Relaxed structures from a DFT study of the reaction Si-Si + HF → Si-F + H-Si of one molecule with one Si-Si bond in amorphous SiOₓ with x = 1.5 (modelled as Si44O66)

They can include metastable forms, forms that only their symmetry keeps from distorting, and reference structures, such as a clean host or a free molecule. Many lattices were held, and may come from another functional. Learned potentials proposed many of the starting structures, and made any amorphous part.

A cell of the film after the reaction (1 F, 1 H, 66 O and 44 Si atoms), relaxed in r2SCAN+rVV10:
112
Lattice="11.9118 0.0779 0.0449 0.0777 11.8658 0.1888 0.0449 0.1892 12.0088" pbc="T T T"
O 1.787 11.566 0.235
Si 10.089 3.307 0.27
O 6.254 8.88 0.283
O 10.332 9.38 0.283
O 6.127 1.276 0.406
O 3.237 5.38 0.354
O 1.565 7.375 0.534
O 8.981 4.446 0.711
O 5.081 3.626 0.821
Si 7.219 9.987 1.077
Si 8.605 5.961 1.183
O 9.945 6.903 1.205
Si 4.017 4.615 1.514
Si 1.943 10.522 1.486
Si 6.277 0.157 1.591
Si 10.58 8.38 1.57
Si 1.039 8.39 1.687
O 3.566 10.444 1.766
Si 10.988 2.511 2.239
O 0.717 2.588 2.253
O 2.936 3.869 2.43
O 4.788 5.58 2.538
O 7.41 0.663 2.68
O 7.909 6.044 2.667
O 10.634 1.043 2.847
O 9.749 8.999 2.844
Si 4.38 11.392 2.839
O 1.233 11.096 2.853
O 1.712 8.029 3.144
Si 8.119 9.223 3.122
O 3.239 0.679 3.151
Si 1.653 3.462 3.244
O 10.363 3.684 3.21
Si 1.805 0.188 3.83
Si 7.451 7.131 3.823
O 0.735 4.595 3.945
H 0.765 1.163 4.124
Si 4.728 5.91 4.126
O 4.764 10.412 4.104
O 5.891 7.019 4.253
O 7.901 10.349 4.305
Si 8.066 11.978 4.314
Si 10.223 0.689 4.415
F 2.199 2.712 4.532
Si 11.108 4.39 4.489
O 3.293 6.505 4.567
Si 2.461 7.905 4.589
O 10.518 5.859 4.691
O 5.001 4.634 5.072
O 8.209 6.868 5.243
O 7.134 0.859 5.309
Si 3.966 9.642 5.326
O 11.194 11.377 5.34
Si 9.727 6.781 5.736
O 1.291 7.849 5.734
Si 10.241 2.618 5.787
O 8.633 3.035 5.809
O 10.501 8.209 5.755
O 4.152 2.291 5.984
Si 7.213 2.292 6.122
Si 2.449 11.255 6.121
Si 5.255 3.473 6.17
O 5.142 9.132 6.366
Si 11.899 8.536 6.555
Si 0.191 10.774 6.578
Si 3.216 1.334 6.895
O 9.793 6.155 7.23
O 10.671 2.157 7.295
O 1.985 2.214 7.531
O 7.072 1.982 7.716
O 5.162 4.022 7.719
Si 5.549 9.043 7.932
O 11.747 7.761 7.998
O 11.553 11.552 8.001
O 4.194 0.913 8.137
O 8.929 0.297 8.161
Si 10.464 0.865 8.259
O 7.139 9.236 8.28
Si 10.428 6.941 8.508
O 5.072 7.616 8.525
O 4.702 10.184 8.712
Si 7.608 0.989 8.85
Si 1.872 2.818 9.032
O 9.32 7.949 9.08
O 0.563 3.749 9.178
O 3.129 3.781 9.348
Si 4.724 4.003 9.276
Si 4.872 11.663 9.319
O 6.465 11.907 9.526
O 10.822 5.859 9.621
Si 8.097 8.877 9.583
O 10.72 1.373 9.776
O 5.094 5.424 9.928
Si 4.92 7.026 10.042
O 1.859 1.573 10.072
O 8.144 1.806 10.143
Si 0.085 4.889 10.222
O 5.372 2.886 10.297
O 8.794 10.213 10.252
O 1.32 5.833 10.617
O 3.425 7.42 10.573
O 3.999 11.731 10.678
Si 9.567 1.639 10.919
Si 2.758 0.792 11.161
Si 6.757 7.863 11.259
Si 2.392 6.609 11.522
O 11.403 4.259 11.587
O 9.544 0.254 11.795
Si 9.164 10.561 11.815
Si 5.076 2.519 11.863
O 3.58 1.889 12.04
O 7.592 6.732 12.102

A cell of the film with the gas or its products, at a minimum along the reaction's path (1 F, 1 H, 66 O and 44 Si atoms), relaxed in r2SCAN+rVV10:
112
Lattice="12.0841 -0.2065 0.1246 -0.2069 12.0452 -0.0414 0.1246 -0.0413 11.9298" pbc="T T T"
O 9.676 7.491 0.099
Si 6.642 8.287 0.265
O 4.448 4.909 0.451
Si 9.502 11.245 0.58
Si 4.097 3.365 0.766
Si 3.189 8.555 0.812
O 10.566 3.959 1.027
Si 8.766 8.301 1.173
O 2.577 3.308 1.327
O 1.232 5.579 1.324
Si 0.738 7.117 1.288
O 9.299 9.832 1.339
O 9.697 0.392 1.684
O 1.921 8.125 1.744
O 5.13 2.917 1.933
Si 5.183 8.864 1.896
Si 1.678 4.31 2.232
O 11.546 7.089 2.373
O 5.574 10.358 2.431
Si 10.828 3.351 2.541
O 8.955 7.615 2.634
O 0.363 3.451 2.661
Si 9.964 1.24 3.03
O 5.5 7.715 3.007
O 3.561 11.827 3.341
Si 5.592 3.439 3.436
O 5.755 5.106 3.371
Si 10.287 7.099 3.406
Si 5.057 11.265 3.647
O 8.575 1.592 3.777
O 10.857 0.342 4.047
O 6.253 0.449 3.957
Si 5.164 6.501 4
O 3.548 6.382 4.145
Si 10.184 4.945 4.228
Si 2.593 5.034 4.222
O 1.069 11.837 4.167
Si 7.061 1.828 4.325
Si 2.752 0.347 4.518
O 2.755 1.956 4.521
O 10.699 8.085 4.618
Si 3.767 3.185 4.918
O 4.942 10.316 4.972
Si 11.733 11.812 5.047
O 11.482 5.078 5.206
O 8.959 4.555 5.322
H 7.487 4.671 5.354
O 5.777 6.919 5.431
F 6.575 4.427 5.666
Si 0.861 5.016 5.71
O 11.284 10.401 5.665
O 3.086 11.895 5.941
Si 10.762 8.91 6.006
O 0.088 0.996 6.191
O 0.842 3.532 6.377
Si 4.282 10.867 6.37
O 10.38 2.674 6.519
O 4.069 3.172 6.526
Si 7.179 2.228 6.683
Si 9.056 3.587 6.715
O 1.099 6.11 6.858
O 7.858 10.484 6.854
Si 11.861 2.215 6.986
Si 6.165 7.269 6.952
O 7.655 7.904 6.96
O 11.812 8.181 7.044
O 5.467 11.687 7.13
O 2.373 8.355 7.237
Si 8.723 9.117 7.161
O 7.883 0.957 7.502
Si 0.997 7.563 7.522
Si 5.125 2.904 7.749
O 5.046 8.214 7.657
Si 3.7 9.135 7.747
Si 6.984 11.574 7.681
O 6.277 5.933 7.825
O 9.245 4.528 8.027
O 11.951 2.072 8.581
O 4.426 1.865 8.814
Si 5.771 4.83 8.888
O 0.888 7.259 9.106
O 10.872 10.483 9.197
Si 9.581 9.42 9.316
O 3.449 9.633 9.271
O 6.914 11.264 9.264
Si 8.685 4.775 9.539
O 7.131 4.345 9.689
O 8.812 6.367 9.811
Si 0.423 1.703 9.866
O 4.72 5.57 9.894
O 2.03 1.97 9.991
Si 3.594 1.551 10.168
O 1.163 10.675 10.176
Si 7.791 10.442 10.348
Si 11.823 11.255 10.285
Si 9.955 7.387 10.391
Si 2.762 10.54 10.422
O 3.653 -0.038 10.472
Si 12.066 6.545 10.47
O 9.581 3.915 10.581
O 12.001 4.928 10.751
O 6.783 9.311 10.942
O 11.712 2.348 11.136
O 4.285 2.375 11.389
Si 11 3.786 11.359
Si 4.802 6.129 11.412
O 8.368 11.45 11.499
O 6.281 6.769 11.657
O 3.681 7.261 11.722
O 0.591 7.454 11.674
O 11.045 11.144 11.721
O 2.987 9.824 11.846

A cell of the film with the gas or its products, at a minimum along the reaction's path (1 F, 1 H, 66 O and 44 Si atoms), relaxed in r2SCAN+rVV10:
112
Lattice="12.0841 -0.2065 0.1246 -0.2069 12.0452 -0.0414 0.1246 -0.0413 11.9298" pbc="T T T"
O 9.658 7.484 0.115
Si 6.617 8.387 0.143
O 4.75 4.89 0.372
Si 9.546 11.269 0.614
Si 4.14 3.433 0.719
Si 3.186 8.45 0.78
O 10.529 3.929 1.015
O 2.571 3.601 1.089
Si 8.717 8.334 1.133
Si 0.62 7.231 1.278
O 9.287 9.848 1.337
O 0.954 5.662 1.417
O 9.779 0.395 1.736
O 1.899 8.116 1.716
Si 5.18 8.744 1.847
O 4.982 2.912 1.992
Si 1.648 4.399 2.152
O 11.45 7.388 2.336
O 5.517 10.221 2.433
Si 10.883 3.356 2.525
O 0.428 3.398 2.57
O 8.83 7.627 2.595
O 5.601 7.558 2.879
Si 10.022 1.257 3.074
O 3.582 11.787 3.35
Si 10.198 7.19 3.362
Si 5.58 3.358 3.465
O 5.844 4.993 3.466
Si 5.073 11.191 3.618
O 6.358 0.323 3.758
O 8.627 1.607 3.815
Si 5.272 6.43 3.974
O 10.905 0.355 4.094
Si 2.656 5.03 4.132
O 3.652 6.346 4.118
Si 7.055 1.73 4.199
Si 10.283 5.013 4.151
O 1.091 11.75 4.221
Si 2.766 0.312 4.515
O 2.705 1.919 4.458
O 10.495 8.156 4.621
Si 3.713 3.136 4.909
O 5.002 10.332 5.003
O 11.617 5.207 5.079
Si 11.759 11.791 5.093
O 9.145 4.596 5.29
O 5.896 6.925 5.368
Si 0.95 5.061 5.64
O 11.271 10.4 5.729
F 6.503 3.902 5.893
O 3.144 11.931 5.943
Si 10.67 8.925 6.028
O 0.135 1.005 6.211
O 0.869 3.568 6.282
Si 4.303 10.866 6.387
Si 6.766 2.256 6.463
O 3.811 3.19 6.549
O 10.45 2.713 6.634
Si 9.325 3.853 6.709
O 1.178 6.13 6.814
Si 6.128 7.271 6.919
O 7.925 10.642 6.901
Si 11.962 2.238 6.992
O 11.701 8.096 7.007
H 8.079 3.171 7.059
O 7.534 8.056 7.061
O 2.237 8.473 7.226
Si 8.67 9.209 7.217
O 5.453 11.638 7.228
O 7.719 1.154 7.334
Si 0.933 7.564 7.49
O 4.89 8.097 7.574
Si 4.902 2.853 7.733
O 6.268 5.9 7.728
Si 3.636 9.129 7.711
Si 7.005 11.73 7.681
O 9.437 4.765 8.032
O 0.07 2.317 8.451
O 4.223 1.857 8.832
Si 5.756 4.784 8.775
O 0.819 7.231 9.068
O 3.458 9.627 9.246
O 10.886 10.468 9.221
O 7.06 11.534 9.284
Si 9.55 9.465 9.362
O 7.168 4.3 9.492
Si 8.69 4.851 9.499
O 4.73 5.524 9.813
O 8.71 6.428 9.85
Si 0.416 1.695 9.906
O 1.989 1.933 10.237
O 1.185 10.672 10.19
Si 3.556 1.517 10.263
Si 11.84 11.243 10.302
Si 9.901 7.411 10.404
Si 2.783 10.505 10.427
Si 7.815 10.603 10.369
O 3.675 -0.074 10.534
Si 12.012 6.55 10.454
O 9.539 3.975 10.562
O 11.969 4.937 10.766
O 6.722 9.527 10.925
O 11.601 2.339 11.09
Si 10.95 3.796 11.347
Si 4.865 6.121 11.311
O 4.338 2.351 11.414
O 6.283 6.909 11.417
O 8.425 11.556 11.543
O 0.544 7.503 11.637
O 3.647 7.126 11.712
O 3.026 9.73 11.815
O 11.085 11.13 11.751

A cell of the film after the reaction (1 F, 1 H, 66 O and 44 Si atoms), relaxed in r2SCAN+rVV10:
112
Lattice="12.0841 -0.2065 0.1246 -0.2069 12.0452 -0.0414 0.1246 -0.0413 11.9298" pbc="T T T"
O 4.79 4.938 0.242
Si 4.187 3.477 0.589
Si 9.657 11.172 0.565
Si 3.182 8.43 0.733
O 2.609 3.622 0.929
O 10.502 3.813 0.953
Si 8.704 8.207 0.978
Si 0.586 7.2 1.142
O 9.396 9.678 1.123
O 0.932 5.639 1.324
O 1.841 8.117 1.59
O 9.859 0.201 1.785
Si 5.205 8.627 1.786
O 5.027 2.972 1.877
Si 1.66 4.367 2.01
O 11.406 7.384 2.175
O 0.462 3.337 2.428
O 5.571 10.067 2.434
Si 10.903 3.282 2.463
O 8.807 7.552 2.469
O 5.725 7.421 2.752
Si 10.067 1.167 3.06
Si 10.192 7.166 3.243
O 3.6 11.608 3.32
Si 5.667 3.295 3.356
O 6.023 4.899 3.519
O 6.35 0.264 3.563
Si 5.118 11.082 3.57
O 8.654 1.471 3.796
O 3.767 6.247 3.949
Si 5.387 6.351 3.902
Si 2.751 4.948 3.954
O 10.991 0.349 4.108
Si 7.07 1.618 4.106
Si 10.382 5.007 4.069
O 1.151 11.65 4.242
O 2.797 1.818 4.349
Si 2.83 0.213 4.482
O 10.473 8.173 4.488
Si 3.776 3.067 4.769
O 11.844 5.252 4.774
O 5.135 10.32 5.013
Si 11.821 11.744 5.101
O 5.936 6.899 5.309
O 9.399 4.673 5.354
Si 1.087 5.051 5.478
O 11.277 10.364 5.72
Si 10.672 8.871 5.933
O 3.256 11.914 5.913
F 7.202 3.641 6.138
O 0.246 0.967 6.198
O 0.933 3.576 6.156
Si 6.72 2.106 6.391
O 3.836 3.232 6.408
Si 4.41 10.855 6.385
O 10.549 2.689 6.642
O 1.365 6.18 6.589
Si 9.927 4.187 6.822
Si 12.077 2.226 6.933
Si 6.125 7.225 6.877
O 11.712 8.005 6.872
O 8.023 10.669 6.863
O 7.492 8.077 7.047
Si 8.688 9.182 7.165
O 5.561 11.644 7.225
O 7.788 1.225 7.293
H 10.971 5.116 7.301
O 2.21 8.546 7.261
Si 0.964 7.522 7.376
O 4.851 8.018 7.503
Si 4.851 2.827 7.637
O 6.245 5.835 7.672
Si 3.664 9.116 7.693
Si 7.126 11.766 7.653
O 8.844 4.125 8.002
O 0.282 2.33 8.383
O 4.101 1.86 8.718
Si 5.647 4.765 8.736
O 0.772 7.049 8.913
O 3.566 9.605 9.239
O 10.951 10.313 9.229
Si 9.561 9.375 9.322
O 7.216 11.605 9.251
Si 8.481 4.633 9.488
O 8.747 6.236 9.555
O 6.906 4.321 9.704
O 4.551 5.547 9.675
Si 0.441 1.648 9.842
O 1.277 10.65 10.129
Si 3.561 1.514 10.208
Si 9.837 7.241 10.249
Si 11.907 11.175 10.242
O 1.985 1.872 10.319
Si 11.961 6.442 10.324
Si 7.892 10.612 10.337
Si 2.872 10.502 10.397
O 3.757 -0.071 10.478
O 9.398 3.866 10.582
O 11.863 4.837 10.672
O 6.722 9.618 10.888
O 11.516 2.248 10.96
Si 4.81 6.154 11.157
O 6.215 6.983 11.158
O 4.406 2.385 11.29
Si 10.857 3.694 11.276
O 0.506 7.421 11.489
O 8.553 11.538 11.503
O 3.6 7.129 11.63
O 11.209 11.114 11.723
O 3.115 9.754 11.804
O 9.639 7.186 11.888
Si 6.713 8.348 11.938
